Relaxed structures: P63/mmc WS2(0001) on P42/mnm GeO2(110)

4 cells of WS2(0001) on 2 of GeO2(110), with [1-100] along [001]; the film is strained by +4.8% and −1.8% in the plane and −0.1% along its normal. The learned potential PET-MAD placed the film on the substrate, for up to three pairs of terminations. DFT then relaxed up to 6 Å on each side of the interface, with the rest of the substrate held and the rest of the film rigid, and the same atoms of each slab alone.

The interface (24 Ge, 48 O, 32 S and 16 W atoms), relaxed in r2SCAN+rVV10:
120
Lattice="5.7505 0 0 0 6.2219 0 0 0 56" pbc="T T F"
O 2.872 0.003 6.914
O 5.748 0.003 6.914
O 1.437 1.957 8.012
O 4.312 1.957 8.012
O 1.436 4.259 8.003
O 4.311 4.259 8.003
Ge 1.435 6.22 7.989
Ge 4.31 6.22 7.989
Ge 2.874 3.109 8.299
Ge 5.749 3.109 8.299
O 0 6.217 9.354
O 2.876 6.217 9.354
O 2.875 3.111 10.096
O 5.75 3.111 10.096
Ge 0 6.221 11.227
Ge 2.875 6.221 11.227
O 1.437 1.223 11.28
O 4.312 1.223 11.28
Ge 1.437 3.11 11.335
Ge 4.313 3.11 11.335
O 1.438 4.997 11.285
O 4.313 4.997 11.285
O 0 3.111 12.492
O 2.875 3.111 12.492
O 0 0 13.183
O 2.875 0 13.183
Ge 1.438 0 14.393
Ge 4.313 0 14.393
O 1.438 1.901 14.393
O 4.313 1.901 14.393
Ge 0 3.111 14.393
Ge 2.875 3.111 14.393
O 1.438 4.321 14.393
O 4.313 4.321 14.393
O 0 0 15.603
O 2.875 0 15.603
O 0 3.111 16.294
O 2.875 3.111 16.294
Ge 0 0 17.504
Ge 2.875 0 17.504
O 1.438 1.21 17.504
O 4.313 1.21 17.504
Ge 1.438 3.111 17.504
Ge 4.313 3.111 17.504
O 1.438 5.012 17.504
O 4.313 5.012 17.504
O 0 3.111 18.714
O 2.875 3.111 18.714
O 0 0 19.405
O 2.875 0 19.405
Ge 1.437 0 20.567
O 1.437 1.887 20.613
O 4.312 1.886 20.614
O 1.438 4.335 20.616
O 4.312 4.334 20.614
Ge 4.312 6.221 20.567
Ge 0 3.111 20.672
Ge 2.875 3.111 20.672
O 2.874 0 21.805
O 5.75 6.221 21.804
O 2.875 3.112 22.539
O 5.75 3.11 22.539
Ge 2.875 0.001 23.606
Ge 5.75 0.001 23.605
O 1.437 1.161 23.863
O 4.312 1.156 23.88
Ge 1.437 3.111 23.898
Ge 4.313 3.113 23.898
O 1.437 5.068 23.881
O 4.312 5.063 23.863
O 0 3.117 24.973
O 2.875 3.111 24.973
S 1.455 0.749 27.517
S 4.334 2.297 27.536
S 1.46 3.863 27.538
S 4.33 5.411 27.517
W 3.358 0.746 29.072
W 0.481 2.306 29.071
W 3.356 3.855 29.071
W 0.482 5.414 29.072
S 1.458 0.749 30.615
S 4.333 2.301 30.622
S 1.457 3.859 30.622
S 4.333 5.412 30.615
S 5.404 0.746 33.769
S 2.529 2.302 33.769
S 5.404 3.857 33.769
S 2.529 5.413 33.769
W 3.5 0.747 35.317
W 0.625 2.303 35.317
W 3.5 3.858 35.317
W 0.625 5.413 35.317
S 5.404 0.747 36.866
S 2.529 2.303 36.866
S 5.404 3.858 36.866
S 2.529 5.413 36.866
S 3.5 0.751 39.968
S 0.625 2.307 39.968
S 3.5 3.862 39.968
S 0.625 5.418 39.968
W 5.404 0.751 41.516
W 2.529 2.306 41.516
W 5.404 3.862 41.516
W 2.529 5.417 41.516
S 3.499 0.751 43.065
S 0.623 2.306 43.065
S 3.499 3.862 43.065
S 0.623 5.417 43.065
S 5.382 0.748 46.137
S 2.507 2.304 46.137
S 5.382 3.859 46.137
S 2.507 5.415 46.137
W 3.478 0.748 47.685
W 0.603 2.303 47.685
W 3.478 3.859 47.685
W 0.603 5.414 47.685
S 5.385 0.748 49.235
S 2.509 2.303 49.235
S 5.385 3.858 49.235
S 2.509 5.414 49.235

The strained slab of P63/mmc WS2(0001) alone (32 S and 16 W atoms), relaxed in r2SCAN+rVV10:
48
Lattice="5.7505 0 0 0 6.2219 0 0 0 35.84" pbc="T T F"
S 1.466 0.745 7.089
S 4.341 2.3 7.09
S 1.466 3.856 7.09
S 4.341 5.411 7.09
W 3.365 0.745 8.636
W 0.49 2.3 8.636
W 3.365 3.856 8.636
W 0.49 5.411 8.636
S 1.465 0.745 10.18
S 4.341 2.3 10.18
S 1.466 3.855 10.18
S 4.341 5.411 10.18
S 5.358 0.747 13.24
S 2.483 2.303 13.24
S 5.358 3.858 13.24
S 2.483 5.414 13.24
W 3.454 0.748 14.789
W 0.578 2.304 14.789
W 3.454 3.859 14.789
W 0.578 5.415 14.789
S 5.358 0.748 16.338
S 2.483 2.304 16.338
S 5.358 3.859 16.338
S 2.483 5.415 16.338
S 3.454 0.752 19.439
S 0.578 2.308 19.439
S 3.454 3.863 19.439
S 0.578 5.419 19.439
W 5.358 0.752 20.987
W 2.483 2.307 20.987
W 5.358 3.863 20.987
W 2.483 5.418 20.987
S 3.452 0.752 22.536
S 0.577 2.307 22.536
S 3.452 3.863 22.536
S 0.577 5.418 22.536
S 5.336 0.75 25.608
S 2.46 2.305 25.608
S 5.336 3.861 25.608
S 2.46 5.416 25.608
W 3.432 0.749 27.157
W 0.557 2.304 27.157
W 3.432 3.86 27.157
W 0.557 5.415 27.157
S 5.338 0.749 28.706
S 2.463 2.304 28.706
S 5.338 3.86 28.706
S 2.463 5.415 28.706
